Relaxed crystal structures

K2(BF4)F2 (Cm), relaxed in r2SCAN+rVV10:
{"group": "Cm", "cell": {"a": 9.483, "b": 5.434, "c": 4.902, "beta": 92.1}, "sites": [["K", "2a", 0, 0, 0], ["K", "2a", 0.3041, 0, 0.5151], ["B", "2a", 0.6201, 0, 0.5894], ["F", "2a", 0.5727, 0, 0.8538], ["F", "2a", 0.7667, 0, 0.5756], ["F", "4b", 0.0649, 0.2867, 0.4576], ["F", "4b", 0.28, 0.1788, 0.0189]]}

K2NbF6 (P-3m1), relaxed in r2SCAN+rVV10:
{"group": "P-3m1", "cell": {"a": 5.932, "c": 4.355}, "sites": [["K", "2d", "1/3", "2/3", 0.2905], ["Nb", "1a", 0, 0, 0], ["F", "6i", 0.1669, 0.8331, 0.7719]]}

CaMn2F6 (P42/mnm), relaxed in r2SCAN+rVV10:
{"group": "P4_2/mnm", "cell": {"a": 4.945, "c": 10.118}, "sites": [["Ca", "2a", 0, 0, 0], ["Mn", "4e", 0, 0, 0.3323], ["F", "4f", 0.3162, 0.3162, 0], ["F", "8j", 0.2993, 0.2993, 0.3252]]}

Sr2CuF6 (Cmce), relaxed in r2SCAN+rVV10:
{"group": "Cmce", "cell": {"a": 16.346, "b": 5.688, "c": 5.684}, "sites": [["Sr", "8d", 0.3384, 0, 0], ["Cu", "4a", 0, 0, 0], ["F", "8e", 0.25, 0.2564, 0.25], ["F", "16g", 0.0804, 0.1677, 0.1681]]}

Sr2CuF6 (Cmce), relaxed in r2SCAN+rVV10:
{"group": "Cmce", "cell": {"a": 14.962, "b": 5.582, "c": 5.653}, "sites": [["Sr", "8d", 0.3453, 0, 0], ["Cu", "4a", 0, 0, 0], ["F", "8e", 0.25, 0.2487, 0.25], ["F", "8d", 0.1243, 0, 0], ["F", "8f", 0, 0.3119, 0.1485]]}

Li2TcF6 (P-31m), relaxed in r2SCAN+rVV10:
{"group": "P-31m", "cell": {"a": 4.875, "c": 4.473}, "sites": [["Li", "2c", "1/3", "2/3", 0], ["Tc", "1b", 0, 0, 0.5], ["F", "6k", 0.3254, 0, 0.2481]]}

Li2TcF6 (P42/mnm), relaxed in r2SCAN+rVV10:
{"group": "P4_2/mnm", "cell": {"a": 4.626, "c": 9.008}, "sites": [["Tc", "2a", 0, 0, 0], ["Li", "4e", 0, 0, 0.3374], ["F", "4f", 0.2969, 0.2969, 0], ["F", "8j", 0.3032, 0.3032, 0.3387]]}

CaMn2F6 (P-31m), relaxed in r2SCAN+rVV10:
{"group": "P-31m", "cell": {"a": 5.474, "c": 4.748}, "sites": [["Ca", "1a", 0, 0, 0], ["Mn", "2d", "1/3", "2/3", 0.5], ["F", "6k", 0.3433, 0, 0.2678]]}
